Relaxed structures from a DFT study of Ga on N's site in GaN (P63mc)

They can include metastable forms, forms that only their symmetry keeps from distorting, and reference structures, such as a clean host or a free molecule. Many lattices were held, and may come from another functional. Learned potentials proposed many of the starting structures, and made any amorphous part.

A supercell with the defect (79 Ga and 77 N atoms, charge -2), relaxed in r2SCAN:
156
Lattice="11.1438 -2.7574 5.1846 -1.592 -8.2721 10.3692 6.3679 -5.5148 -10.3692" pbc="T T T"
N 7.969 -6.426 -8.458
Ga 6.351 -7.362 -7.873
N 6.303 -7.386 -5.973
N 9.625 -7.39 -5.965
N 12.742 -7.351 -5.822
N 4.803 -4.604 -5.823
Ga 7.962 -6.431 -5.433
Ga 6.365 -9.151 -5.178
Ga 9.556 -9.159 -5.174
Ga 4.802 -6.452 -5.176
Ga 11.122 -6.451 -5.17
N 15.91 -9.178 -3.282
N 6.277 -9.296 -3.238
N 9.632 -9.297 -3.233
N 12.767 -9.203 -3.234
N 4.624 -6.446 -3.235
Ga 7.954 -6.434 -3.249
N 11.29 -6.445 -3.228
N 3.192 -3.677 -3.224
N 6.311 -3.548 -3.235
Ga 4.721 -10.165 -2.591
Ga 11.194 -10.163 -2.591
Ga 7.953 -10.05 -2.605
Ga 14.351 -10.112 -2.595
Ga 12.82 -7.364 -2.582
Ga 15.957 -7.361 -2.592
Ga 4.812 -4.615 -2.603
Ga 6.175 -7.451 -2.508
Ga 9.736 -7.45 -2.507
Ga 7.962 -4.381 -2.51
N 6.367 -12.858 -0.657
N 3.188 -1.836 -0.656
N 4.749 -10.122 -0.639
N 7.954 -10.091 -0.644
N 11.158 -10.129 -0.634
N 14.327 -10.113 -0.646
N 3.152 -7.357 -0.626
N 12.773 -7.358 -0.626
N 4.783 -4.6 -0.642
N 11.146 -4.595 -0.63
N 6.282 -7.398 -0.527
N 9.636 -7.396 -0.526
N 7.959 -4.501 -0.531
Ga 7.957 -6.435 -0.135
Ga 4.758 -11.954 -0.022
Ga 11.151 -11.956 0.005
Ga 7.967 -11.93 -0.034
Ga 14.332 -11.945 0.001
Ga 6.348 -9.219 0.032
Ga 9.563 -9.218 0.032
Ga 12.741 -9.197 0.004
Ga 4.741 -6.43 0.036
Ga 11.184 -6.431 0.031
Ga 14.362 -6.442 0.011
Ga 3.187 -3.688 -0.033
Ga 6.347 -3.647 0.026
Ga 1.595 -0.913 -0.031
N 9.568 -14.688 1.911
N 4.771 -11.937 1.913
N 7.984 -11.935 1.906
N 7.951 -6.44 1.897
N 3.18 -3.697 1.907
N 11.131 -11.957 1.959
N 14.29 -11.965 1.958
N 3.179 -9.185 1.962
N 6.358 -9.214 1.979
N 9.531 -9.21 1.979
N 12.672 -9.196 1.953
N 1.588 -6.429 1.962
N 4.756 -6.426 1.983
N 11.16 -6.424 1.979
N 6.341 -3.665 1.974
N 9.555 -3.685 1.975
Ga 6.378 -12.831 2.506
Ga 9.537 -7.348 2.55
Ga 7.945 -4.614 2.55
Ga 3.213 -1.854 2.504
Ga 9.538 -12.871 2.595
Ga 12.712 -12.881 2.602
Ga 4.764 -10.115 2.603
Ga 7.948 -10.122 2.611
Ga 11.111 -10.12 2.607
Ga 14.243 -10.122 2.602
Ga 6.371 -7.353 2.559
Ga 12.745 -7.36 2.585
Ga 3.173 -7.349 2.605
Ga 1.591 -4.583 2.588
Ga 4.76 -4.59 2.607
Ga 11.151 -4.589 2.593
Ga 6.353 -1.834 2.602
N 6.374 -12.783 4.405
N 14.315 -15.626 4.53
N 9.538 -12.875 4.549
N 1.596 -10.113 4.55
N 4.766 -10.099 4.548
N 6.372 -7.352 4.525
N 9.547 -7.352 4.514
N 12.737 -7.365 4.531
N 1.591 -4.572 4.541
N 4.777 -4.598 4.55
N 7.953 -4.603 4.515
N 11.145 -4.593 4.539
N 12.721 -12.87 4.555
N 7.96 -10.106 4.554
N 11.131 -10.119 4.559
N 3.176 -7.341 4.553
Ga 11.142 -6.445 5.144
Ga 9.535 -3.678 5.148
Ga 12.732 -14.71 5.192
Ga 4.809 -11.957 5.194
Ga 7.935 -11.958 5.201
Ga 11.123 -11.959 5.203
Ga 14.314 -11.95 5.195
Ga 3.181 -9.181 5.185
Ga 6.367 -9.186 5.176
Ga 9.544 -9.183 5.182
Ga 12.717 -9.194 5.197
Ga 1.589 -6.404 5.188
Ga 4.784 -6.434 5.174
Ga 7.961 -6.434 5.164
Ga 6.369 -3.679 5.177
N 12.797 -14.702 7.14
N 8.024 -11.825 7.142
N 6.379 -9.17 7.133
N 3.153 -9.138 7.131
N 9.584 -9.142 7.132
N 4.807 -6.469 7.124
N 1.58 -6.404 7.136
N 7.977 -6.428 7.122
N 11.158 -6.443 7.083
N 11.144 -11.948 7.152
Ga 9.525 -12.886 7.775
Ga 12.733 -12.869 7.781
Ga 1.596 -10.108 7.76
Ga 11.141 -10.108 7.777
Ga 4.75 -10.032 7.771
Ga 7.996 -10.04 7.78
Ga 6.391 -7.351 7.774
Ga 0 -7.342 7.759
Ga 3.175 -7.311 7.756
Ga 9.574 -7.323 7.774
N 4.771 -10.083 9.724
N 7.969 -10.086 9.736
N 11.147 -10.101 9.732
N 6.374 -7.352 9.729
N 3.188 -7.333 9.706
N 9.553 -7.345 9.722
Ga 3.186 -9.166 10.342
Ga 7.98 -11.924 10.397
Ga 11.146 -11.945 10.362
Ga 6.368 -9.188 10.37
Ga 9.557 -9.175 10.369
N 11.146 -11.943 12.316
N 6.355 -9.199 12.322
N 9.522 -9.234 12.316
Ga 7.938 -10.127 12.957
